Relaxed surfaces of MoAgCsS4 (P2)

Miller indices refer to the conventional cell with roughly a = 5.5 Å, b = 5.5 Å, c = 7.9 Å, beta = 110.4°. A slab's termination, or an adsorbate's site, needn't be the most stable one. Unless it was free, the lattice is the bulk crystal's, which may come from another functional.

A (100) slab (6 Ag, 6 Cs, 6 Mo and 24 S atoms), relaxed in r2SCAN+rVV10:
42
Lattice="7.8054 0 0 0 11.0049 0 0 0 31.5216" pbc="T T F"
S 4.967 10.04 8.91
S 5.074 4.034 9.257
S 7.41 6.605 9.813
S 7.302 1.393 10.105
Ag 5.699 8.281 10.46
Cs 1.756 9.52 10.61
Mo 5.661 0.138 10.694
Cs 1.812 3.972 10.657
Mo 5.753 5.429 10.714
S 3.947 6.642 11.341
S 3.913 1.263 11.41
S 6.592 4.35 12.443
S 6.443 9.847 12.368
Ag 4.775 2.789 13.194
Ag 4.595 8.191 13.302
S 2.938 4.279 14.147
S 2.848 9.811 14.074
S 5.317 1.262 15.136
S 5.392 6.748 15.164
Mo 3.597 0.04 15.735
Cs 7.504 9.518 15.728
Cs 7.56 4.016 15.793
Mo 3.663 5.542 15.786
S 1.867 1.246 16.357
S 1.942 6.764 16.385
S 4.412 4.309 17.448
S 4.321 9.782 17.374
Ag 2.664 2.689 18.22
Ag 2.484 8.291 18.328
S 0.668 9.853 19.078
S 0.816 4.345 19.154
S 3.346 6.765 20.112
S 3.312 1.14 20.181
Mo 1.598 5.641 20.828
Mo 1.507 10.932 20.807
Cs 5.503 4.017 20.912
Cs 5.447 9.475 20.864
Ag 1.561 2.779 21.062
S 7.763 6.895 21.417
S 7.654 1.102 21.708
S 2.186 9.537 22.265
S 2.293 4.538 22.612

A (100) slab (3 Ag, 3 Cs, 3 Mo and 12 S atoms), relaxed in r2SCAN+rVV10 with the first 7 atoms held:
21
Lattice="5.5024 0 0 0 7.8054 0 0 0 30.6445" pbc="T T F"
Ag 2.815 4.674 13.237
S 1.207 2.913 14.114
S 4.239 5.366 15.171
Mo 5.453 3.63 15.761
Cs 1.474 7.532 15.761
S 4.239 1.894 16.351
S 1.207 4.347 17.407
S 1.101 4.929 8.788
S 4.357 7.489 9.727
Ag 2.723 5.792 10.403
Mo 5.471 5.729 10.494
Cs 1.534 1.832 10.79
S 4.283 3.999 11.257
S 1.14 6.461 12.244
Ag 2.769 2.457 18.479
S 1.095 0.702 18.941
S 4.371 3.509 20.03
Mo 5.471 1.655 20.634
Cs 1.521 5.61 21.006
S 4.159 0.131 21.412
S 1.374 2.222 22.145

A (010) slab (3 Ag, 3 Cs, 3 Mo and 12 S atoms), relaxed in r2SCAN+rVV10 with the first 7 atoms held:
21
Lattice="5.462 0 0 -2.4784 7.2127 0 0 0 31.5462" pbc="T T F"
Ag 2.731 0 13.692
S 1.209 1.379 15.116
S 1.775 5.834 15.116
Mo 0 0 16.33
S 4.215 1.292 17.587
S -1.231 5.921 17.587
Cs 1.492 3.606 17.854
S 1.092 1.373 9.411
S 1.892 5.839 9.411
Ag 2.731 0 10.561
Mo 0 0 10.727
S 4.266 1.334 12.07
S -1.283 5.879 12.07
Cs 1.492 3.606 12.363
Ag 2.731 0 19.3
S 1.151 1.442 20.536
S 1.832 5.771 20.536
Mo 0 0 21.78
S 4.171 1.192 23.039
S -1.187 6.021 23.039
Cs 1.492 3.606 23.211

A (10-1) slab (6 Ag, 6 Cs, 6 Mo and 24 S atoms), relaxed in r2SCAN+rVV10:
42
Lattice="7.6266 0 0 0 11.0049 0 0 0 31.8767" pbc="T T F"
Cs 3.119 9.141 8.591
S 0.873 0.93 9.021
S 0.475 6.983 9.056
S 5.929 4.353 9.862
S 6.088 9.63 10.232
Ag 0.145 2.783 10.489
Mo 7.522 5.659 10.642
Mo 0.079 10.919 10.818
S 1.739 4.569 11.358
S 1.719 9.708 11.645
S 6.613 6.773 12.322
S 6.898 1.248 12.426
Ag 0.995 3.018 13.315
Cs 4.696 3.987 13.26
Ag 0.882 8.008 13.357
Cs 4.766 9.609 13.506
S 2.553 1.29 14.306
S 2.803 6.793 14.382
S 0.078 4.472 15.123
S 0.235 9.683 15.233
Mo 1.801 5.585 15.926
Mo 1.749 0.083 15.951
S 3.315 4.18 16.643
S 3.472 9.975 16.754
S 0.747 1.29 17.494
S 0.997 6.793 17.571
Cs 6.41 4.106 18.371
Ag 2.668 2.506 18.52
Ag 2.555 8.52 18.561
Cs 6.481 9.49 18.617
S 4.279 6.751 19.451
S 4.563 1.271 19.554
S 1.831 4.206 20.231
S 1.811 10.072 20.518
Mo 3.471 5.417 21.058
Mo 3.654 0.156 21.235
Ag 3.405 8.286 21.388
S 5.088 4.127 21.644
S 5.248 9.856 22.014
S 3.074 1.481 22.82
S 2.676 6.432 22.856
Cs 0.431 3.639 23.286

A (011) slab (8 Ag, 8 Cs, 8 Mo and 32 S atoms), relaxed in r2SCAN+rVV10 with the first 30 atoms held:
56
Lattice="9.4043 0 0 2.8789 10.5378 0 0 0 33.879" pbc="T T F"
Ag 5.586 1.305 12.565
Ag 7.026 6.574 12.565
S 7.878 2.257 12.86
S 9.317 7.526 12.86
Cs 1.709 1.08 13.686
Cs 3.149 6.348 13.686
S 6.4 5.167 14.533
S 7.839 10.436 14.533
Mo 7.849 3.518 14.662
Mo 9.289 8.787 14.662
S 9.904 4.25 14.878
S 11.344 9.519 14.878
S 7.265 2.384 16.445
S 8.705 7.653 16.445
Ag 8.806 0.425 16.939
Ag 10.245 5.694 16.939
S 1.693 1.378 17.235
S 3.132 6.646 17.235
Cs 4.929 0.2 18.061
Cs 6.368 5.469 18.061
S 9.62 4.287 18.908
S 11.059 9.556 18.908
Mo 1.664 2.638 19.037
Mo 3.104 7.907 19.037
S 3.719 3.37 19.252
S 5.159 8.639 19.252
S 1.08 1.505 20.819
S 2.52 6.774 20.819
Ag 4.06 4.815 21.314
Ag 5.5 10.084 21.314
S 6.017 8.681 8.306
S 4.633 2.887 8.612
Cs 9.261 7.26 9.418
Cs 7.98 1.959 9.471
S 3.045 5.834 9.869
Ag 5.162 7.098 10.003
S 1.956 0.994 10.091
Mo 4.606 4.279 10.234
Mo 6.119 9.806 10.21
S 6.718 5.074 10.432
S 8.224 10.393 10.485
S 5.487 8.638 12.024
S 4.08 3.282 12.105
S 6.381 5.799 21.465
S 4.945 0.507 21.57
Cs 9.622 4.599 22.485
Cs 10.978 9.81 22.586
S 3.408 3.406 23.24
S 4.798 8.61 23.287
Mo 4.965 1.867 23.389
S 6.955 2.677 23.422
Mo 6.284 6.909 23.382
Ag 7.102 9.634 23.726
S 8.371 7.521 23.883
S 5.601 5.629 24.914
S 4.636 0.883 25.319
